Relaxed surfaces of CaV3O4 (Pmma)

Miller indices refer to the conventional cell with roughly a = 4.5 Å, b = 4.5 Å, c = 8.8 Å. A slab's termination, or an adsorbate's site, needn't be the most stable one. Unless it was free, the lattice is the bulk crystal's, which may come from another functional.

A (001) slab with CO added as an adsorbate (1 C, 8 Ca, 33 O and 24 V atoms), relaxed in r2SCAN+U with the first 16 atoms held:
66
Lattice="-8.8986 0 0 -4.4493 -8.8821 0 0 0 21.6748" pbc="T T F"
Ca -12.24 -8.86 6.171
Ca -7.791 -8.86 6.171
Ca -7.791 -4.419 6.171
Ca -3.341 -4.419 6.171
O -7.792 -6.64 6.324
O -3.343 -6.64 6.324
O -7.792 -2.199 6.324
O -3.342 -2.199 6.324
O -10.015 -8.827 6.371
O -5.566 -8.827 6.371
O -10.016 -4.386 6.371
O -5.566 -4.386 6.371
V -10.015 -6.605 6.468
V -5.566 -6.604 6.468
V -5.566 -2.164 6.468
V -1.116 -2.163 6.468
V -12.242 -6.704 8.49
O -10.02 -6.69 8.528
V -7.792 -6.708 8.469
O -5.566 -6.69 8.528
V -10.016 -4.471 8.53
O -7.792 -4.481 8.516
V -5.569 -4.471 8.53
O -3.343 -4.482 8.513
V -7.792 -2.265 8.471
V -3.343 -2.267 8.471
O -10.018 -2.249 8.532
O -5.569 -2.249 8.532
O -7.792 -0.034 8.514
V -5.568 -0.032 8.53
O -3.342 -0.042 8.516
V -1.118 -0.032 8.53
O -7.793 -6.69 10.635
V -7.793 -4.472 10.644
V -3.344 -4.478 10.638
O -3.344 -2.252 10.639
O -7.793 -2.249 10.642
V -7.792 -0.032 10.648
V -3.343 -0.032 10.643
O -12.242 -6.681 10.702
V -10.017 -6.71 10.695
V -5.567 -6.71 10.693
O -10.016 -4.483 10.66
O -5.568 -4.482 10.661
V -10.018 -2.268 10.703
V -5.568 -2.268 10.703
O -5.564 -0.044 10.66
O -1.121 -0.044 10.66
V -7.791 -6.607 12.696
O -3.344 -4.387 12.743
V -7.793 -2.169 12.703
V -3.344 -2.156 12.7
O -12.242 -8.81 12.769
O -7.793 -8.825 12.807
O -10.02 -6.643 12.794
O -5.566 -6.643 12.791
V -3.344 -6.62 12.826
O -7.793 -4.385 12.806
O -5.569 -2.201 12.851
O -1.12 -2.201 12.85
Ca -10.02 -8.86 13.023
Ca -5.566 -8.86 13.024
Ca -10.022 -4.423 13.029
Ca -5.564 -4.424 13.031
C -3.347 -6.541 14.824
O -3.346 -6.454 15.978

A (001) slab with CO added as an adsorbate (1 C, 8 Ca, 33 O and 24 V atoms), relaxed in r2SCAN+U with the first 16 atoms held:
66
Lattice="-8.8986 0 0 -4.4493 -8.8821 0 0 0 21.6748" pbc="T T F"
Ca -12.24 -8.86 6.171
Ca -7.791 -8.86 6.171
Ca -7.791 -4.419 6.171
Ca -3.341 -4.419 6.171
O -7.792 -6.64 6.324
O -3.343 -6.64 6.324
O -7.792 -2.199 6.324
O -3.342 -2.199 6.324
O -10.015 -8.827 6.371
O -5.566 -8.827 6.371
O -10.016 -4.386 6.371
O -5.566 -4.386 6.371
V -10.015 -6.605 6.468
V -5.566 -6.604 6.468
V -5.566 -2.164 6.468
V -1.116 -2.163 6.468
V -12.241 -6.703 8.488
O -10.02 -6.69 8.528
V -7.792 -6.707 8.469
O -5.566 -6.69 8.528
V -10.016 -4.471 8.53
O -7.792 -4.48 8.517
V -5.569 -4.471 8.53
O -3.342 -4.482 8.516
V -7.792 -2.264 8.471
V -3.343 -2.267 8.471
O -10.017 -2.249 8.532
O -5.568 -2.249 8.532
O -7.792 -0.034 8.514
V -5.568 -0.031 8.531
O -3.342 -0.041 8.516
V -1.117 -0.031 8.531
O -7.793 -6.691 10.634
V -7.792 -4.471 10.645
V -3.343 -4.479 10.641
O -3.344 -2.254 10.638
O -7.793 -2.247 10.641
V -7.792 -0.03 10.647
V -3.343 -0.032 10.644
O -12.242 -6.677 10.698
V -10.017 -6.709 10.694
V -5.567 -6.709 10.694
O -10.017 -4.481 10.66
O -5.567 -4.481 10.66
V -10.017 -2.267 10.704
V -5.567 -2.267 10.704
O -5.564 -0.042 10.661
O -1.12 -0.042 10.66
V -7.791 -6.606 12.694
O -3.342 -4.388 12.74
V -7.791 -2.17 12.702
V -3.342 -2.155 12.698
O -12.24 -8.812 12.764
O -7.791 -8.827 12.806
O -10.018 -6.642 12.791
O -5.565 -6.643 12.792
V -3.342 -6.624 12.823
O -7.791 -4.386 12.804
O -5.568 -2.2 12.85
O -1.117 -2.2 12.85
Ca -10.018 -8.859 13.027
Ca -5.564 -8.86 13.026
Ca -10.021 -4.423 13.028
Ca -5.561 -4.424 13.028
C -3.341 -6.497 14.819
O -3.341 -6.328 15.965

A (001) slab with H2O added as an adsorbate (8 Ca, 2 H, 33 O and 24 V atoms, net moment 0.2 μB), relaxed in r2SCAN+U with the first 16 atoms held:
67
Lattice="-8.8986 0 0 -4.4493 -8.8821 0 0 0 21.6748" pbc="T T F"
Ca -12.24 -8.86 6.171
Ca -7.791 -8.86 6.171
Ca -7.791 -4.419 6.171
Ca -3.341 -4.419 6.171
O -7.792 -6.64 6.324
O -3.343 -6.64 6.324
O -7.792 -2.199 6.324
O -3.342 -2.199 6.324
O -10.015 -8.827 6.371
O -5.566 -8.827 6.371
O -10.016 -4.386 6.371
O -5.566 -4.386 6.371
V -10.015 -6.605 6.468
V -5.566 -6.604 6.468
V -5.566 -2.164 6.468
V -1.116 -2.163 6.468
V -12.241 -6.707 8.471
O -10.018 -6.686 8.53
V -7.792 -6.707 8.471
O -5.569 -6.685 8.529
V -10.017 -4.469 8.532
O -7.791 -4.48 8.521
V -5.568 -4.468 8.534
O -3.343 -4.48 8.523
V -7.792 -2.266 8.473
V -3.343 -2.267 8.473
O -10.018 -2.245 8.529
O -5.568 -2.247 8.528
O -7.792 -0.04 8.513
V -5.568 -0.028 8.532
O -3.342 -0.041 8.512
V -1.119 -0.026 8.533
O -7.795 -6.673 10.636
O -3.343 -6.668 10.637
V -7.786 -4.453 10.65
V -3.352 -4.449 10.65
O -7.793 -2.241 10.643
O -3.345 -2.241 10.644
V -7.792 -0.024 10.643
V -3.344 -0.023 10.642
V -10.018 -6.7 10.703
V -5.567 -6.694 10.702
O -10.018 -4.475 10.66
O -5.566 -4.478 10.659
V -10.017 -2.261 10.702
V -5.568 -2.271 10.703
O -5.568 -0.035 10.657
O -1.118 -0.034 10.657
V -7.787 -6.609 12.703
V -3.348 -6.61 12.704
V -7.79 -2.177 12.714
V -3.344 -2.179 12.716
O -12.242 -8.821 12.783
O -7.791 -8.82 12.779
O -10.017 -6.645 12.838
O -5.568 -6.645 12.824
O -7.79 -4.389 12.788
O -3.345 -4.39 12.786
O -5.568 -2.208 12.817
O -1.118 -2.205 12.83
Ca -10.016 -8.87 13.027
Ca -5.568 -8.866 13.031
Ca -10.016 -4.424 13.027
Ca -5.568 -4.426 13.134
O -5.527 -4.132 15.641
H -4.774 -3.558 15.835
H -6.298 -3.613 15.906

A (001) slab with H2O added as an adsorbate (8 Ca, 2 H, 33 O and 24 V atoms), relaxed in r2SCAN+U with the first 16 atoms held:
67
Lattice="-8.8986 0 0 -4.4493 -8.8821 0 0 0 21.6748" pbc="T T F"
Ca -12.24 -8.86 6.171
Ca -7.791 -8.86 6.171
Ca -7.791 -4.419 6.171
Ca -3.341 -4.419 6.171
O -7.792 -6.64 6.324
O -3.343 -6.64 6.324
O -7.792 -2.199 6.324
O -3.342 -2.199 6.324
O -10.015 -8.827 6.371
O -5.566 -8.827 6.371
O -10.016 -4.386 6.371
O -5.566 -4.386 6.371
V -10.015 -6.605 6.468
V -5.566 -6.604 6.468
V -5.566 -2.164 6.468
V -1.116 -2.163 6.468
V -12.24 -6.712 8.481
O -10.017 -6.689 8.53
V -7.792 -6.707 8.469
O -5.566 -6.689 8.519
V -10.013 -4.471 8.531
O -7.789 -4.48 8.517
V -5.568 -4.471 8.537
O -3.342 -4.482 8.524
V -7.791 -2.265 8.472
V -3.343 -2.265 8.473
O -10.018 -2.25 8.533
O -5.567 -2.249 8.537
O -7.791 -0.041 8.515
V -5.569 -0.03 8.533
O -3.342 -0.043 8.521
V -1.117 -0.03 8.529
O -7.799 -6.69 10.632
V -7.777 -4.472 10.642
V -3.348 -4.479 10.625
O -7.791 -2.256 10.642
O -3.343 -2.263 10.648
V -7.795 -0.036 10.647
V -3.345 -0.023 10.642
O -12.236 -6.696 10.65
V -10.024 -6.706 10.704
V -5.565 -6.704 10.684
O -10.02 -4.472 10.664
O -5.554 -4.472 10.681
V -10.017 -2.257 10.705
V -5.566 -2.272 10.718
O -5.565 -0.041 10.664
O -1.125 -0.044 10.659
V -7.8 -6.609 12.692
V -7.784 -2.135 12.702
V -3.347 -2.036 12.7
O -12.249 -8.841 12.794
O -7.799 -8.797 12.821
V -3.374 -6.672 12.808
O -10.022 -6.621 12.836
O -5.611 -6.632 12.77
O -7.771 -4.369 12.797
O -3.328 -4.224 12.818
O -5.56 -2.195 12.87
O -1.121 -2.174 12.853
Ca -10.033 -8.838 13.016
Ca -5.563 -8.829 13.032
Ca -9.946 -4.406 12.992
Ca -5.607 -4.442 13.129
H -3.36 -4.664 13.751
O -3.674 -5.745 14.718
H -3.138 -5.883 15.5

A (001) slab with H2O added as an adsorbate (8 Ca, 2 H, 33 O and 24 V atoms), relaxed in r2SCAN+U with the first 16 atoms held:
67
Lattice="-8.8986 0 0 -4.4493 -8.8821 0 0 0 21.6748" pbc="T T F"
Ca -12.24 -8.86 6.171
Ca -7.791 -8.86 6.171
Ca -7.791 -4.419 6.171
Ca -3.341 -4.419 6.171
O -7.792 -6.64 6.324
O -3.343 -6.64 6.324
O -7.792 -2.199 6.324
O -3.342 -2.199 6.324
O -10.015 -8.827 6.371
O -5.566 -8.827 6.371
O -10.016 -4.386 6.371
O -5.566 -4.386 6.371
V -10.015 -6.605 6.468
V -5.566 -6.604 6.468
V -5.566 -2.164 6.468
V -1.116 -2.163 6.468
V -12.245 -6.703 8.475
O -10.019 -6.689 8.54
V -7.793 -6.706 8.471
O -5.571 -6.691 8.527
V -10.018 -4.472 8.531
O -7.792 -4.481 8.519
V -5.568 -4.473 8.53
O -3.343 -4.48 8.512
V -7.791 -2.267 8.474
V -3.342 -2.266 8.468
O -10.016 -2.249 8.532
O -5.568 -2.248 8.531
O -7.791 -0.041 8.531
V -5.567 -0.03 8.528
O -3.342 -0.039 8.513
V -1.117 -0.031 8.53
O -12.244 -6.69 10.64
O -7.802 -6.692 10.643
V -7.79 -4.474 10.648
V -3.346 -4.473 10.64
O -3.34 -2.247 10.636
V -3.334 -0.033 10.637
V -10.02 -6.705 10.714
V -5.569 -6.706 10.697
O -10.015 -4.488 10.662
O -5.569 -4.482 10.66
V -10.012 -2.269 10.702
V -5.564 -2.277 10.699
O -7.789 -2.246 10.65
V -7.792 -0.026 10.66
O -5.567 -0.038 10.652
O -1.11 -0.045 10.659
V -7.785 -6.603 12.707
V -3.363 -6.575 12.734
V -7.785 -2.178 12.716
V -3.332 -2.178 12.699
O -7.778 -8.831 12.791
O -5.584 -6.644 12.822
O -7.786 -4.389 12.808
O -3.338 -4.369 12.783
O -5.561 -2.22 12.843
O -1.111 -2.198 12.848
O -12.23 -8.842 12.874
O -10.008 -6.647 12.909
Ca -5.572 -8.861 13.003
Ca -10.014 -4.409 13.001
Ca -5.558 -4.432 13.034
Ca -5.531 -0.014 12.956
H -12.014 -7.952 14.541
H -10.919 -6.879 14.565
O -11.814 -7.069 14.93

A (001) slab (8 Ca, 32 O and 24 V atoms), relaxed in r2SCAN+U with the first 16 atoms held:
64
Lattice="-8.8986 0 0 -4.4493 -8.8821 0 0 0 21.6748" pbc="T T F"
Ca -12.24 -8.86 6.171
Ca -7.791 -8.86 6.171
Ca -7.791 -4.419 6.171
Ca -3.341 -4.419 6.171
O -7.792 -6.64 6.324
O -3.343 -6.64 6.324
O -7.792 -2.199 6.324
O -3.342 -2.199 6.324
O -10.015 -8.827 6.371
O -5.566 -8.827 6.371
O -10.016 -4.386 6.371
O -5.566 -4.386 6.371
V -10.015 -6.605 6.468
V -5.566 -6.604 6.468
V -5.566 -2.164 6.468
V -1.116 -2.163 6.468
V -12.241 -6.706 8.471
O -10.018 -6.69 8.532
V -7.792 -6.706 8.471
O -5.568 -6.689 8.532
V -10.017 -4.471 8.53
O -7.792 -4.481 8.517
V -5.568 -4.471 8.53
O -3.342 -4.481 8.517
V -7.792 -2.266 8.471
V -3.343 -2.266 8.471
O -10.017 -2.248 8.532
O -5.568 -2.248 8.532
O -7.791 -0.04 8.517
V -5.567 -0.03 8.531
O -3.342 -0.04 8.518
V -1.118 -0.03 8.531
O -12.242 -6.688 10.644
O -7.793 -6.689 10.643
V -7.792 -4.471 10.646
V -3.343 -4.47 10.646
O -7.793 -2.248 10.644
O -3.343 -2.248 10.643
V -7.792 -0.029 10.646
V -3.343 -0.03 10.646
V -10.017 -6.707 10.704
V -5.567 -6.707 10.704
O -10.016 -4.481 10.659
O -5.567 -4.48 10.659
V -10.016 -2.266 10.704
V -5.567 -2.266 10.704
O -5.567 -0.039 10.659
O -1.117 -0.04 10.659
V -7.79 -6.605 12.707
V -3.341 -6.606 12.708
V -7.791 -2.165 12.708
V -3.342 -2.165 12.707
O -12.24 -8.826 12.805
O -7.791 -8.825 12.805
O -7.791 -4.385 12.805
O -3.341 -4.384 12.804
O -10.016 -6.641 12.852
O -5.567 -6.641 12.852
O -5.567 -2.2 12.852
O -1.117 -2.2 12.852
Ca -10.015 -8.862 13.006
Ca -5.566 -8.861 13.006
Ca -10.015 -4.42 13.006
Ca -5.566 -4.421 13.006
